Relaxed structures from a DFT study of the reaction SiH4* → SiH3* + H* on Si-terminated C54-TiSi2(111) precovered with 4.4 CH3CH(CH3)O per nm²

They can include metastable forms and reference structures, such as a clean host or a free molecule. Learned potentials proposed many of the starting structures, and made any amorphous part.

A slab (C18H42O6Si48Ti24), relaxed in rev-vdW-DF2 with the first 30 atoms held:
138
Lattice="11.8869 0 0 -3.2621 11.4608 0 0 0 25" pbc="T T F"
Si 0.07 2.651 6
Si 6.014 2.651 6
Si 2.945 6.471 6
Si 8.889 6.471 6
Si -0.123 10.292 6
Si 5.82 10.292 6
Si 3.042 1.896 6.934
Si 8.986 1.896 6.934
Si -0.026 5.716 6.934
Si 5.917 5.716 6.934
Si 2.849 9.536 6.934
Si 8.792 9.536 6.934
Ti 5.072 0.384 7.256
Ti 11.016 0.384 7.256
Ti 2.004 4.204 7.256
Ti 7.947 4.204 7.256
Ti -1.065 8.024 7.256
Ti 4.879 8.024 7.256
Ti -0.968 3.448 8.19
Ti 4.975 3.448 8.19
Ti 1.907 7.269 8.19
Ti 7.85 7.269 8.19
Ti -1.162 11.089 8.19
Ti 4.782 11.089 8.19
Si 1.062 1.936 8.512
Si 7.005 1.936 8.512
Si 3.937 5.757 8.512
Si 9.88 5.757 8.512
Si 0.868 9.577 8.512
Si 6.812 9.577 8.512
Si 3.981 1.184 9.448
Si 9.94 1.203 9.442
Si 6.859 5.024 9.447
Si -2.118 8.85 9.448
Si 3.826 8.855 9.448
Si 0.91 5.016 9.453
Si 2.929 3.438 9.702
Si 8.861 3.457 9.726
Si -0.142 7.273 9.709
Si 5.799 7.275 9.703
Si 2.715 11.083 9.731
Si 8.677 11.083 9.741
Si -0.072 2.701 10.539
Si 2.805 6.497 10.516
Si 8.758 6.466 10.534
Si 5.888 2.731 10.561
Si -0.215 10.357 10.703
Si 5.762 10.354 10.691
Ti 7.905 1.189 11.039
Ti 1.956 1.218 11.108
Ti -1.082 4.98 11.131
Ti 4.837 5.005 11.068
Ti 1.811 8.788 11.082
Ti 7.765 8.771 11.083
Ti 1.911 4.228 11.861
Ti -1.145 8.076 11.881
Ti 4.806 8.072 11.877
Ti 4.935 0.321 11.989
Ti 10.912 0.373 11.967
Ti 7.835 4.214 11.971
Si 3.942 2.734 12.196
Si 9.896 2.702 12.183
Si 0.777 6.506 12.224
Si 6.724 6.505 12.208
Si 3.773 10.336 12.169
Si -2.17 10.366 12.213
Si 6.322 2.238 12.863
Si 3.121 6.438 12.86
Si 9.069 6.472 12.88
Si 0.327 2.513 13.025
Si 6.066 9.473 13.535
Si 0.123 9.447 13.553
O 0.797 11.015 13.8
O 6.763 11.031 13.759
O 7.08 3.385 13.895
H 4.444 1.308 14.729
H 10.473 1.308 14.706
O 0.456 2.562 14.715
H 2.532 4.25 14.889
C 10.161 0.311 15.043
H 8.072 0.824 15.04
H 0.056 4.58 15.004
H 5.295 5.028 15.023
H -0.221 6.921 15.011
C 4.191 0.296 15.081
H 5.786 6.983 15.055
O 0.3 8.928 15.126
O 6.206 9.003 15.126
H 2.094 0.824 15.217
H 3.618 8.238 15.242
H 2.956 11.034 15.233
H 4.752 3.368 15.329
C 6.907 3.612 15.328
H -2.312 8.273 15.32
H -3.003 10.968 15.255
H 7.867 5.55 15.37
C 0.53 3.734 15.545
H 8.988 4.17 15.45
C 5.504 4.12 15.607
C 8.827 0.446 15.745
C -0.243 7.751 15.746
C 2.88 0.368 15.833
H 7.041 2.626 15.808
C 1.986 4.07 15.829
C 8.009 4.543 15.787
C 5.692 7.827 15.764
C 2.091 11.207 15.888
C 8.012 11.183 15.889
C 4.228 8.013 16.13
C -1.681 7.995 16.178
H -0.703 10.841 16.183
H 5.22 10.956 16.169
H 2.468 3.233 16.356
H 1.826 10.263 16.378
H 7.699 10.262 16.392
H 2.07 4.972 16.452
H 11.584 0.466 16.637
H 8.934 1.176 16.564
H 10.609 3.143 16.598
H 3.844 7.087 16.587
H 9.796 7.076 16.625
H 1.679 7.241 16.602
H 5.643 0.482 16.656
H 3.026 1.011 16.717
H 5.385 4.346 16.678
H 7.601 7.47 16.736
C -0.247 3.449 16.825
H 8.013 4.614 16.886
C 0.65 7.422 16.932
H -1.73 8.798 16.931
H 4.112 8.831 16.859
C 6.542 7.572 17
H 0.24 2.64 17.392
H -0.285 4.343 17.466
H 0.282 6.529 17.457
H 6.215 6.653 17.51
H 0.655 8.263 17.644
H 6.439 8.412 17.706
